Relaxed point defects in BaNb2O6 (C2221)

Each is one defect in a periodic cell, named by the atoms that it adds and removes. Nearby atoms may have rearranged, and its site needn't be the most stable one. Unless it was free, the lattice is the bulk crystal's, which may come from another functional.

O in place of one Nb atom (Ba12Nb23O73, charge -2, atomic moments summing to 0.9 μB), loosely relaxed in r2SCAN:
108
Lattice="0 0 10.3398 0 12.2795 0 -11.7317 6.1398 0" pbc="T T T"
O -5.328 6.128 0.006
O -2.315 6.105 0.03
O -6.306 12.322 0.004
O -1.423 12.302 0.002
O -7.839 4.753 0.277
O -10.138 6.389 0.3
O -3.866 10.883 0.266
O -11.586 10.544 0.36
Nb -6.079 4.458 0.745
Nb -2.1 10.59 0.729
Nb -9.95 16.778 0.669
Nb -2.165 4.351 0.845
Nb -5.995 10.528 0.781
O -5.529 8.582 1.108
O -2.234 8.643 1.122
O -10.304 8.781 1.066
O -9.503 14.838 1.129
O -6.131 14.801 1.117
O -1.701 2.444 1.155
O -3.94 4.148 1.245
O -0.015 10.375 1.205
O -7.694 10.248 1.263
O -10.881 10.003 1.351
Ba -7.88 13.075 2.406
Ba -7.859 7.802 2.505
Ba -0.009 0.793 2.64
O -9.434 5.123 2.601
O -1.625 5.139 2.588
O -6.188 5.194 2.579
Ba -3.924 7.017 2.602
O -5.504 11.345 2.582
O -2.287 11.32 2.584
Ba -3.944 13.812 2.568
Ba -11.711 13.91 2.566
O -10.107 11.781 2.951
O -3.926 4.151 3.934
O -7.817 10.369 3.94
O -1.732 2.458 4.036
O -10.026 8.645 3.974
O -5.643 8.618 4.019
O -2.234 8.563 4.029
O -0.041 10.278 3.952
O -6.137 14.72 4.024
O -9.51 14.719 4.063
Nb -1.873 10.489 4.347
Nb -9.678 10.651 4.322
Nb -5.748 4.38 4.373
Nb -1.816 4.412 4.439
Nb -5.758 10.572 4.376
Nb -9.602 16.693 4.376
O -3.927 10.778 4.834
O -0.03 4.619 4.906
O -7.797 4.652 4.856
O -10.302 6.123 5.089
O -5.397 6.137 5.139
O -2.482 6.114 5.172
O -1.542 12.23 5.186
O -6.374 12.256 5.203
O -7.809 7.558 5.459
O -9.287 12.184 5.494
O -11.721 13.703 5.48
O -3.921 13.706 5.482
Nb -9.623 7.864 5.821
Nb -1.781 7.807 5.917
Nb -5.738 13.966 5.891
Nb -1.857 1.729 5.963
Nb -5.753 7.892 5.976
Nb -9.634 14.037 6.01
O -0.031 1.916 6.328
O -5.579 3.652 6.285
O -2.244 3.651 6.319
O -9.54 9.711 6.31
O -1.709 9.748 6.294
O -6.138 9.795 6.303
O -10.036 15.967 6.305
O -3.924 8.087 6.372
O -7.799 14.286 6.395
Ba -0.004 11.406 7.631
Ba -7.821 4.568 7.719
O -9.495 7.013 7.697
O -6.162 7.074 7.747
Ba -3.911 10.684 7.718
O -2.287 13.215 7.749
Ba -3.897 5.274 7.763
O -1.625 7.064 7.751
Ba -11.648 10.713 7.757
Ba -7.848 11.393 7.804
O -5.549 13.24 7.753
O -10.133 13.369 7.786
O -0.003 1.941 9.045
O -9.47 9.715 8.961
O -3.852 8.046 9.121
O -7.793 14.332 9.114
O -5.582 3.707 9.202
O -2.148 3.681 9.241
O -6.064 9.786 9.183
O -1.672 9.817 9.187
O -10.056 16.129 9.203
Nb -9.849 7.985 9.362
Nb -5.97 14.059 9.507
Nb -2.058 1.698 9.571
Nb -5.969 7.843 9.599
Nb -1.996 7.893 9.552
Nb -9.854 13.902 9.699
O -7.804 7.657 9.988
O -3.889 13.792 9.982
O -0.021 7.593 10.057
O -9.224 12.335 10.285

O in place of one Nb atom (Ba12Nb23O73, charge -4, atomic moments summing to 0.9 μB), loosely relaxed in r2SCAN:
108
Lattice="0 0 10.3398 0 12.2795 0 -11.7317 6.1398 0" pbc="T T T"
O -6.374 12.369 0.026
O -1.443 12.359 0.017
O -5.241 6.169 0.055
O -2.36 6.266 0.134
O -9.294 12.432 0.16
O -0.029 4.731 0.29
O -7.81 4.82 0.316
O -3.931 10.947 0.307
O -10.113 6.484 0.618
Nb -2.133 4.415 0.738
Nb -6.036 4.477 0.702
Nb -6.025 10.541 0.708
Nb -2.115 10.632 0.714
Nb -9.954 16.955 0.744
Nb -10 10.681 0.873
O -1.675 2.521 1.12
O -5.518 8.692 1.124
O -2.213 8.716 1.125
O -7.847 10.295 1.093
O -6.134 14.827 1.114
O -9.493 14.868 1.123
O -3.923 4.199 1.242
O -0.041 10.433 1.193
O -10.189 9.319 2.225
Ba -7.98 7.619 2.361
Ba -3.921 7.016 2.509
O -5.612 11.322 2.548
Ba -7.862 13.205 2.535
Ba -3.924 13.824 2.49
Ba -11.684 13.933 2.479
O -6.188 5.189 2.598
O -1.673 5.176 2.598
O -2.291 11.336 2.597
O -10.049 11.697 2.615
O -9.39 4.982 2.679
Ba -11.73 7.021 2.678
O -3.934 4.08 3.921
O -7.885 10.2 3.894
O -0.034 10.222 3.937
O -1.801 2.386 4.02
O -5.669 8.531 3.986
O -2.222 8.511 4.004
O -6.113 14.676 3.999
Nb -9.758 10.256 4.112
O -9.565 14.639 4.054
O -9.946 8.275 4.22
Nb -1.86 4.345 4.342
Nb -5.778 4.35 4.335
Nb -5.753 10.496 4.322
Nb -1.848 10.458 4.326
Nb -9.625 16.619 4.49
O -0.009 4.445 4.736
O -3.943 10.687 4.754
O -7.774 4.558 4.898
O -10.305 5.968 5.226
O -5.351 6.04 5.177
O -2.458 6.004 5.209
O -9.445 12.043 5.224
O -6.372 12.157 5.154
O -1.56 12.164 5.198
O -0.041 7.467 5.497
O -3.943 13.606 5.47
O -7.742 7.454 5.614
Nb -5.814 7.82 5.926
Nb -1.862 7.763 5.898
Nb -9.704 13.805 5.939
Nb -5.761 13.923 5.876
Nb -1.895 1.672 5.99
Nb -9.598 7.714 6.148
O -0.056 1.823 6.325
O -5.586 3.56 6.284
O -2.233 3.587 6.302
O -3.911 8.023 6.317
O -9.534 9.658 6.326
O -6.114 9.739 6.262
O -1.716 9.706 6.273
O -7.818 14.065 6.288
O -10.047 15.777 6.334
Ba -7.782 11.416 7.535
Ba -11.716 10.724 7.601
Ba -7.851 4.552 7.726
Ba -3.915 5.284 7.672
O -9.506 6.713 7.694
O -1.654 7.023 7.749
Ba -3.89 10.646 7.689
O -5.59 13.191 7.738
Ba -11.691 17.529 7.66
O -6.071 7.027 7.751
O -10.037 13.182 7.791
O -2.349 13.172 7.753
O -0.2 2.187 8.915
O -3.789 8.166 9.076
O -7.829 14.347 9.084
O -5.63 3.739 9.183
O -2.33 3.78 9.219
O -6.09 9.851 9.153
O -1.699 9.903 9.192
O -9.49 10.117 9.199
O -10.022 16.142 9.246
Nb -1.832 1.779 9.512
Nb -1.931 7.922 9.52
Nb -5.788 14.031 9.534
Nb -5.919 7.843 9.561
Nb -9.697 14.118 9.655
O -9.732 8.936 9.828
O -11.699 13.902 9.903
O -7.614 7.595 10.048
O -3.971 13.846 9.963

Ba in place of one O atom (Ba13Nb24O71, charge +2), loosely relaxed in r2SCAN:
108
Lattice="0 0 10.3398 0 12.2795 0 -11.7317 6.1398 0" pbc="T T T"
O -7.806 4.498 0.329
O -3.948 10.626 0.336
O -11.648 10.525 0.522
Nb -9.746 10.299 0.551
Nb -9.825 16.462 0.613
Nb -2.153 10.368 0.731
Nb -5.972 4.36 0.808
Nb -5.998 10.461 0.833
Nb -2.097 4.303 0.857
O -2.197 8.448 1.137
O -5.63 8.488 1.149
O -9.547 14.528 1.115
O -1.692 2.312 1.229
O -6.071 14.676 1.157
O -11.704 16.239 1.156
O -3.908 4.058 1.29
O -9.9 8.282 1.323
O -7.819 10.147 1.271
Ba -0.008 0.184 2.126
O -9.416 5.013 2.468
O -2.295 11.181 2.542
O -1.656 5.047 2.645
O -6.186 5.185 2.568
O -5.593 11.336 2.567
Ba -7.777 13.24 2.564
Ba -11.705 13.822 2.619
Ba -3.921 7.036 2.67
Ba -7.728 7.531 2.736
O -10.018 11.335 2.679
Ba -3.917 13.811 2.701
Ba -11.532 9.217 2.987
O -3.964 4.372 4.056
O -2.161 8.696 4.071
O -5.595 8.764 4.059
O -7.871 10.403 4.086
O -6.166 14.876 4.073
O -9.511 14.977 4.114
O -11.723 16.701 4.052
O -1.913 2.637 4.169
Nb -9.632 16.893 4.319
Nb -1.891 10.609 4.407
Nb -5.723 10.661 4.449
Nb -5.834 4.498 4.452
Nb -9.57 11.055 4.527
O -10.105 6.747 4.57
Nb -2.02 4.62 4.653
O -7.841 4.957 4.848
O -3.898 10.979 4.83
O -0.069 4.867 4.869
O -5.457 6.347 5.062
O -6.381 12.432 5.127
O -1.59 12.443 5.059
O -2.558 6.367 5.16
O -9.109 12.679 5.161
O -7.798 7.84 5.627
O -11.693 13.938 5.557
O -3.951 13.891 5.623
Nb -1.866 1.792 6.019
Nb -5.703 7.993 6.046
Nb -1.776 7.991 5.998
Nb -5.769 14.075 5.97
Nb -9.609 7.828 6.091
O -9.688 9.801 6.064
Nb -9.68 14.396 6.13
O -0.012 2.01 6.345
O -5.648 3.803 6.325
O -1.714 9.925 6.339
O -6.07 9.952 6.328
O -10.036 16.292 6.309
O -2.215 3.798 6.439
O -3.885 8.269 6.452
O -7.848 14.52 6.503
O -9.526 6.899 7.703
O -1.635 7.032 7.718
O -6.112 7.077 7.734
O -10.082 13.234 7.661
O -5.592 13.227 7.748
Ba -3.934 10.786 7.833
Ba -7.788 11.428 7.793
O -2.254 13.217 7.771
Ba -0.015 4.556 7.877
Ba -7.783 4.703 7.874
Ba -3.944 5.243 7.917
Ba -0.035 11.408 7.98
O -9.439 9.726 8.971
O -9.997 15.733 9.115
O -5.573 3.582 9.23
O -3.885 7.941 9.173
O -11.725 7.971 9.243
O -6.133 9.689 9.229
O -1.709 9.666 9.197
O -7.803 14.126 9.196
O -2.205 3.53 9.283
Nb -2.059 7.759 9.524
Nb -6.016 7.77 9.63
Nb -9.933 13.749 9.611
Nb -5.99 13.977 9.564
Nb -2.122 1.6 9.654
Nb -9.887 7.85 9.674
O -7.824 7.424 9.944
O -0.021 7.348 9.987
O -3.917 13.583 10.045
O -9.216 12.096 10.163
O -10.234 5.904 10.253
O -5.359 6.008 10.3
O -2.377 5.971 10.313
O -6.316 12.141 10.301
O -1.511 12.089 10.298

Ba in place of one O atom (Ba13Nb24O71, charge +4), loosely relaxed in r2SCAN:
108
Lattice="0 0 10.3398 0 12.2795 0 -11.7317 6.1398 0" pbc="T T T"
O -10.222 6.186 0.023
O -7.842 4.748 0.385
O -3.905 10.876 0.389
O -11.718 10.812 0.549
Nb -6.034 4.445 0.751
Nb -2.077 4.371 0.824
Nb -5.96 10.537 0.772
Nb -9.866 10.579 0.828
Nb -2.089 10.64 0.786
Nb -9.898 16.745 0.857
O -1.731 2.449 1.088
O -9.978 8.617 1.111
O -5.598 8.619 1.073
O -2.204 8.656 1.131
O -6.127 14.796 1.068
O -3.905 4.223 1.165
O -7.805 10.347 1.193
O -9.511 14.784 1.154
O -11.726 16.501 1.244
Ba -4.001 13.788 2.326
Ba -7.754 7.654 2.376
Ba -3.91 7.039 2.503
Ba -0.004 7.691 2.508
Ba -7.814 13.165 2.491
O -9.465 5.232 2.644
O -6.131 5.206 2.599
O -1.687 5.181 2.625
Ba -11.725 7.072 2.559
O -5.557 11.325 2.589
O -2.24 11.399 2.621
O -10.03 11.329 2.662
O -3.902 4.039 3.913
O -7.793 10.203 3.926
O -5.431 8.651 4.006
O -2.19 8.667 4.027
O -9.528 14.774 4.039
O -6.3 14.779 3.993
O -11.717 16.576 4.007
O -1.775 2.379 4.076
O -9.962 8.485 4.136
Nb -5.687 4.384 4.364
Nb -1.85 4.439 4.426
Nb -9.552 10.505 4.394
Nb -5.655 10.593 4.411
Nb -1.797 10.582 4.388
Nb -9.584 16.702 4.453
O -0.01 4.45 4.909
O -7.805 4.667 4.912
O -3.872 10.852 4.915
O -7.435 7.343 5.092
O -4.285 13.487 5.073
O -5.182 6.064 5.216
O -2.411 6.075 5.246
O -6.536 12.185 5.18
O -10.206 6.173 5.343
O -9.334 12.176 5.31
O -1.492 12.375 5.308
O -0.011 7.488 5.371
Nb -2.652 1.608 5.688
Nb -9.067 7.684 5.754
Nb -6.193 14 5.843
Nb -5.567 7.889 5.882
Nb -1.849 7.903 5.901
Nb -9.915 14.001 5.92
O -2.375 3.506 6.252
O -5.571 3.564 6.261
O -9.324 9.596 6.29
O -6.114 9.74 6.273
O -1.615 9.806 6.299
O -10.102 15.917 6.304
O -3.787 8.156 6.396
O -7.951 14.279 6.383
Ba -11.729 8.561 6.557
O -5.58 13.283 7.647
O -2.299 13.394 7.61
O -9.389 7.217 7.669
O -6.159 7.151 7.657
O -1.613 7.289 7.733
O -10.091 13.377 7.748
Ba -7.818 4.556 7.792
Ba -3.915 5.201 7.764
Ba -3.929 10.731 7.796
Ba -7.851 11.351 7.759
Ba -11.724 17.438 7.839
Ba -0.048 5.305 8.361
O -11.698 8.005 9.014
O -3.903 8.122 9.111
O -7.827 14.251 9.09
O -5.642 3.701 9.182
O -2.089 3.671 9.186
O -9.636 9.848 9.202
O -6.095 9.826 9.19
O -1.715 9.869 9.228
O -9.997 16.008 9.249
Nb -5.959 14.038 9.433
Nb -2.082 1.721 9.514
Nb -5.973 7.85 9.498
Nb -9.813 7.916 9.527
Nb -2.091 7.967 9.579
Nb -9.835 14.085 9.639
O -7.822 7.627 9.896
O -11.699 13.754 9.931
O -3.909 13.766 9.863
O -2.274 6.11 10.226
O -5.392 6.163 10.293
O -9.343 12.27 10.301
O -6.277 12.323 10.329
O -1.471 12.298 10.29

Ba in place of one O atom (Ba13Nb24O71, charge +3, atomic moments summing to 0.9 μB), loosely relaxed in r2SCAN:
108
Lattice="0 0 10.3398 0 12.2795 0 -11.7317 6.1398 0" pbc="T T T"
O -7.812 4.508 0.33
O -3.956 10.635 0.336
O -11.636 10.544 0.535
Nb -9.732 10.41 0.604
Nb -2.164 10.372 0.728
Nb -9.806 16.44 0.665
Nb -5.975 4.363 0.808
Nb -5.995 10.463 0.837
Nb -2.116 4.304 0.858
O -2.194 8.456 1.135
O -9.537 14.541 1.111
O -1.685 2.316 1.228
O -9.897 8.328 1.245
O -5.638 8.492 1.151
O -6.076 14.68 1.156
O -11.689 16.244 1.153
O -3.916 4.056 1.291
O -7.821 10.16 1.298
Ba -0.036 0.175 2.13
O -9.42 5.045 2.462
O -2.294 11.179 2.541
O -1.652 5.033 2.645
O -6.189 5.181 2.57
O -5.594 11.335 2.572
Ba -7.758 13.245 2.585
Ba -11.719 13.813 2.614
Ba -3.926 7.045 2.669
Ba -7.723 7.552 2.739
O -9.998 11.336 2.65
Ba -3.912 13.805 2.705
Ba -11.53 9.227 2.995
O -3.958 4.366 4.058
O -2.151 8.692 4.067
O -5.604 8.759 4.062
O -7.891 10.391 4.09
O -6.158 14.872 4.074
O -9.507 14.988 4.099
O -11.719 16.707 4.052
O -1.911 2.622 4.172
Nb -9.641 16.899 4.332
Nb -1.896 10.603 4.407
Nb -5.832 4.495 4.455
Nb -5.726 10.657 4.451
Nb -9.585 11.049 4.532
O -10.101 6.771 4.55
Nb -2.023 4.608 4.652
O -7.847 4.962 4.839
O -3.898 10.971 4.826
O -0.05 4.85 4.858
O -5.456 6.34 5.062
O -2.542 6.362 5.148
O -6.383 12.427 5.125
O -1.587 12.434 5.071
O -9.12 12.677 5.133
O -7.802 7.833 5.634
O -11.685 13.934 5.555
O -3.947 13.884 5.634
Nb -1.859 1.785 6.02
Nb -5.694 7.99 6.045
Nb -1.771 7.983 5.996
Nb -5.764 14.069 5.972
Nb -9.609 7.836 6.082
O -9.673 9.81 6.095
Nb -9.676 14.392 6.104
O -0.003 2.012 6.347
O -5.655 3.795 6.324
O -6.071 9.946 6.329
O -1.715 9.916 6.335
O -10.035 16.293 6.301
O -2.205 3.796 6.437
O -3.878 8.261 6.446
O -7.854 14.512 6.49
O -9.532 6.916 7.714
O -1.63 7.028 7.721
O -6.109 7.078 7.734
O -10.074 13.22 7.654
Ba -3.94 10.786 7.824
Ba -7.78 11.401 7.794
O -5.605 13.218 7.752
O -2.249 13.218 7.777
Ba -0.024 4.535 7.89
Ba -7.778 4.696 7.873
Ba -3.945 5.231 7.905
Ba -0.057 11.389 7.957
O -9.434 9.687 9.073
O -10.004 15.744 9.125
O -5.579 3.577 9.232
O -3.89 7.944 9.17
O -11.708 7.974 9.23
O -6.141 9.689 9.235
O -1.715 9.668 9.199
O -7.814 14.13 9.185
O -2.201 3.529 9.287
Nb -2.07 7.758 9.519
Nb -6.016 7.767 9.632
Nb -9.947 13.791 9.56
Nb -6.003 13.976 9.566
Nb -2.137 1.596 9.657
Nb -9.888 7.787 9.664
O -7.823 7.397 9.934
O -0.011 7.368 9.98
O -3.924 13.583 10.045
O -10.229 5.905 10.223
O -9.211 12.128 10.187
O -5.354 6.007 10.301
O -2.367 5.975 10.316
O -6.329 12.14 10.303
O -1.508 12.094 10.296

Nb in place of one O atom (Ba12Nb25O71, charge +1), loosely relaxed in r2SCAN:
108
Lattice="0 0 10.3398 0 12.2795 0 -11.7317 6.1398 0" pbc="T T T"
O -2.436 6.114 0.037
O -9.264 12.398 0.106
O -7.777 4.704 0.317
O -3.881 10.822 0.303
O -11.689 10.775 0.523
Nb -1.884 4.364 0.699
Nb -9.527 10.581 0.73
Nb -9.578 16.722 0.736
Nb -5.725 4.419 0.754
Nb -1.816 10.508 0.763
Nb -5.67 10.563 0.769
O -1.75 2.411 1.13
O -5.615 8.618 1.132
O -2.233 8.598 1.127
O -9.55 14.803 1.143
O -6.135 14.77 1.128
O -3.894 4.175 1.226
O -10.282 8.613 1.211
O -0.005 10.32 1.21
O -7.772 10.28 1.263
Ba -0.026 0.588 2.615
O -1.538 5.079 2.583
O -9.482 5.204 2.573
O -6.166 5.198 2.567
Ba -3.898 7.028 2.587
Ba -7.831 7.732 2.629
Nb -11.374 9.993 2.601
O -2.295 11.274 2.564
O -5.537 11.359 2.573
Ba -7.778 13.255 2.604
Ba -3.903 13.826 2.602
Ba -11.716 13.901 2.606
O -3.922 4.209 3.949
O -7.776 10.329 3.905
O -1.707 2.464 4.023
O -10.224 8.636 3.966
O -5.602 8.647 4.048
O -2.22 8.586 4.046
O -0.035 10.327 3.959
O -9.539 14.822 4.041
O -6.119 14.781 4.036
Nb -5.823 4.416 4.35
Nb -1.892 10.494 4.355
Nb -9.568 10.582 4.402
Nb -5.731 10.612 4.421
Nb -9.658 16.745 4.431
Nb -1.969 4.419 4.487
O -0.003 4.649 4.643
O -7.821 4.727 4.817
O -3.905 10.852 4.834
O -6.372 12.321 5.149
O -9.294 12.395 5.069
O -5.432 6.148 5.193
O -10.308 6.174 5.159
O -2.464 6.172 5.156
O -1.501 12.265 5.163
O 0.001 7.609 5.545
O -7.861 7.664 5.478
O -3.91 13.765 5.498
Nb -1.834 1.707 5.948
Nb -9.675 7.879 5.938
Nb -5.762 7.917 5.965
Nb -1.798 7.85 5.969
Nb -5.71 14.007 5.952
Nb -9.644 14.06 5.991
O -5.619 3.675 6.294
O -2.228 3.687 6.314
O -9.584 9.835 6.315
O -1.723 9.791 6.305
O -6.129 9.857 6.294
O -10.03 16.002 6.306
O -0.04 1.999 6.392
O -3.945 8.115 6.398
O -7.825 14.295 6.391
Ba -7.81 4.602 7.747
Ba -3.957 5.288 7.748
Ba -11.728 10.723 7.741
Ba -7.813 11.409 7.747
O -2.302 13.218 7.734
O -1.688 7.046 7.768
O -6.25 7.141 7.759
O -9.539 7.184 7.76
Ba -3.906 10.723 7.756
O -10.08 13.217 7.754
O -5.579 13.242 7.761
Ba -11.723 17.553 7.769
O -0.065 2.011 9.123
O -3.948 8.1 9.126
O -7.843 14.274 9.118
O -2.223 3.649 9.19
O -5.59 3.671 9.209
O -9.545 9.837 9.165
O -6.133 9.801 9.209
O -1.693 9.778 9.192
O -10.023 15.943 9.202
Nb -2.156 7.872 9.544
Nb -2.177 1.665 9.575
Nb -10.02 7.939 9.627
Nb -6.129 7.872 9.591
Nb -9.993 14.001 9.59
Nb -6.06 14.016 9.567
O -0.047 7.572 9.999
O -3.966 13.714 10.01
O -7.913 7.64 10.079
O -10.282 6.107 10.294
O -5.398 6.168 10.307
O -6.37 12.248 10.336
O -1.479 12.265 10.277

Nb in place of one O atom (Ba12Nb25O71, charge +3), loosely relaxed in r2SCAN:
108
Lattice="0 0 10.3398 0 12.2795 0 -11.7317 6.1398 0" pbc="T T T"
O -2.372 6.116 0.018
O -5.402 6.153 0.002
O -9.258 12.325 0.08
O -7.864 4.685 0.308
O -3.889 10.806 0.316
Nb -6.029 4.459 0.742
Nb -9.544 10.513 0.695
Nb -2.169 4.366 0.776
Nb -1.948 10.512 0.752
Nb -5.733 10.566 0.792
Nb -9.81 16.619 0.75
O -1.704 2.425 1.106
O -5.64 8.623 1.144
O -2.209 8.593 1.118
O -11.506 10.999 1.064
O -9.55 14.729 1.115
O -6.115 14.782 1.117
O -3.944 4.163 1.221
O -10.324 8.556 1.2
O -0.008 10.292 1.206
O -7.779 10.312 1.311
O -9.473 5.197 2.531
Ba -0.051 0.571 2.576
O -1.646 5.037 2.599
O -6.186 5.192 2.579
Ba -3.946 7.054 2.597
Ba -0.001 7.726 2.584
O -2.294 11.261 2.555
O -5.51 11.356 2.58
Ba -7.748 13.23 2.579
Ba -3.885 13.836 2.585
Ba -7.841 7.763 2.664
Nb -11.459 9.952 2.768
O -1.493 2.539 3.959
O -3.931 4.178 3.974
O -2.209 8.594 4.031
O -10.193 8.73 3.971
O -0.016 10.347 3.951
O -7.757 10.36 3.95
O -6.111 14.783 4.027
O -9.529 14.873 3.989
O -5.594 8.657 4.058
Nb -5.867 4.422 4.391
Nb -1.88 10.488 4.366
Nb -5.693 10.604 4.436
Nb -9.662 16.76 4.372
Nb -2.054 4.427 4.516
Nb -9.505 10.628 4.544
O -0.012 4.736 4.665
O -7.823 4.753 4.82
O -3.874 10.869 4.845
O -9.386 12.501 4.78
O -10.29 6.213 5.117
O -2.468 6.199 5.146
O -1.471 12.301 5.098
O -5.409 6.159 5.175
O -6.348 12.318 5.162
O -3.861 13.797 5.437
O 0.001 7.629 5.541
O -7.848 7.679 5.492
Nb -1.783 1.7 5.945
Nb -5.659 13.994 5.916
Nb -9.647 14.097 5.948
Nb -9.66 7.836 5.985
Nb -5.752 7.92 5.988
Nb -1.798 7.862 5.962
O -5.644 3.671 6.298
O -2.253 3.657 6.316
O -1.715 9.814 6.294
O -6.106 9.86 6.306
O -7.835 14.232 6.336
O -10.02 15.992 6.276
O -3.933 8.126 6.411
O -11.728 8.171 6.388
O -9.533 9.839 6.35
Ba -7.832 4.595 7.743
Ba -0.013 4.597 7.692
O -10.04 13.164 7.689
O -2.237 13.222 7.706
O -5.534 13.263 7.74
Ba -3.97 5.275 7.78
O -1.685 7.043 7.751
O -9.517 7.123 7.755
O -6.236 7.127 7.771
Ba -3.905 10.73 7.762
Ba -7.751 11.424 7.801
Ba -11.725 17.518 7.769
O -0.038 2.003 9.088
O -7.813 14.225 9.099
O -5.632 3.693 9.21
O -2.147 3.682 9.22
O -3.939 8.073 9.152
O -9.55 9.812 9.201
O -6.129 9.785 9.223
O -1.698 9.783 9.188
O -10.027 15.881 9.179
Nb -2.133 7.875 9.517
Nb -9.96 13.936 9.534
Nb -6.006 14.039 9.54
Nb -2.108 1.679 9.576
Nb -6.123 7.859 9.606
Nb -10.02 7.87 9.66
O -0.017 7.544 9.939
O -3.92 13.743 9.961
O -7.923 7.635 10.08
O -10.309 6.046 10.234
O -6.334 12.254 10.33
O -1.463 12.251 10.285

Nb in place of one O atom (Ba12Nb25O71, charge +5), loosely relaxed in r2SCAN:
108
Lattice="0 0 10.3398 0 12.2795 0 -11.7317 6.1398 0" pbc="T T T"
O -5.407 6.185 0.032
O -2.342 6.207 0.147
O -1.447 12.349 0.062
O -9.239 12.369 0.134
O -7.894 4.739 0.299
O -3.86 10.864 0.306
Nb -2.26 4.405 0.723
Nb -6.069 4.477 0.733
Nb -9.491 10.545 0.66
Nb -1.955 10.522 0.763
Nb -5.704 10.584 0.791
Nb -9.809 16.612 0.794
O -2.214 8.639 1.129
O -5.624 8.653 1.138
O -11.43 11.052 1.113
O -9.555 14.743 1.139
O -6.14 14.808 1.116
O -1.417 2.63 1.215
O -3.996 4.148 1.214
O -10.242 8.671 1.206
O -0.009 10.327 1.201
O -7.742 10.366 1.295
Ba -0.034 0.503 2.579
O -1.688 4.936 2.607
O -9.485 5.141 2.583
O -6.231 5.188 2.588
Ba -3.99 7.073 2.57
Ba -0.044 7.618 2.568
Ba -7.847 7.705 2.6
Nb -11.637 9.828 2.622
O -2.301 11.272 2.586
O -5.476 11.351 2.598
Ba -7.74 13.237 2.575
Ba -3.904 13.837 2.551
O -4.013 4.13 3.949
O -7.767 10.317 3.872
O -0.039 10.313 3.948
O -1.446 2.593 3.977
O -10.222 8.624 3.987
O -5.602 8.64 4.048
O -2.202 8.611 4.035
O -9.533 14.758 4.016
O -6.124 14.774 4.042
O -11.53 10.947 4.22
Nb -6.135 4.432 4.418
Nb -2.08 10.502 4.393
Nb -5.823 10.581 4.418
Nb -9.916 16.615 4.37
Nb -2.305 4.422 4.473
Nb -9.538 10.528 4.525
O -7.923 4.701 4.863
O -3.909 10.846 4.873
O -9.29 12.369 4.905
O -2.446 6.207 5.082
O -1.45 12.287 5.122
O -10.309 6.115 5.226
O -5.429 6.111 5.174
O -6.325 12.304 5.186
O -3.814 13.813 5.433
O -7.857 7.639 5.461
O -11.713 13.683 5.547
Nb -1.735 1.716 5.91
Nb -9.657 7.773 5.909
Nb -5.615 14.015 5.915
Nb -5.722 7.886 5.961
Nb -1.753 7.858 5.962
Nb -9.596 14.018 5.977
O -5.654 3.665 6.299
O -2.192 3.699 6.287
O -9.528 9.823 6.312
O -6.126 9.826 6.287
O -1.696 9.793 6.299
O -10.058 15.898 6.295
O -3.917 8.095 6.384
O -11.707 8.179 6.403
O -7.805 14.214 6.368
Ba -7.853 4.589 7.741
Ba -0.006 4.61 7.735
O -10.016 13.126 7.73
O -2.204 13.27 7.738
Ba -11.716 17.496 7.739
Ba -3.998 5.281 7.756
O -1.687 7.035 7.759
O -9.508 7.14 7.77
O -6.225 7.14 7.766
Ba -3.919 10.735 7.755
Ba -7.71 11.433 7.776
O -5.479 13.295 7.751
O -0.002 2.068 9.098
O -3.912 8.082 9.145
O -7.799 14.238 9.109
O -5.649 3.728 9.214
O -2.158 3.718 9.23
O -9.513 9.842 9.215
O -6.093 9.809 9.222
O -1.691 9.823 9.203
O -10.035 15.906 9.205
Nb -2.042 1.682 9.549
Nb -2.107 7.91 9.505
Nb -9.943 13.968 9.531
Nb -5.987 14.063 9.537
Nb -9.968 7.831 9.588
Nb -6.1 7.878 9.588
O -0.001 7.564 9.93
O -3.843 13.855 10.031
O -7.906 7.681 10.07
O -10.309 6.121 10.315
O -6.283 12.287 10.334
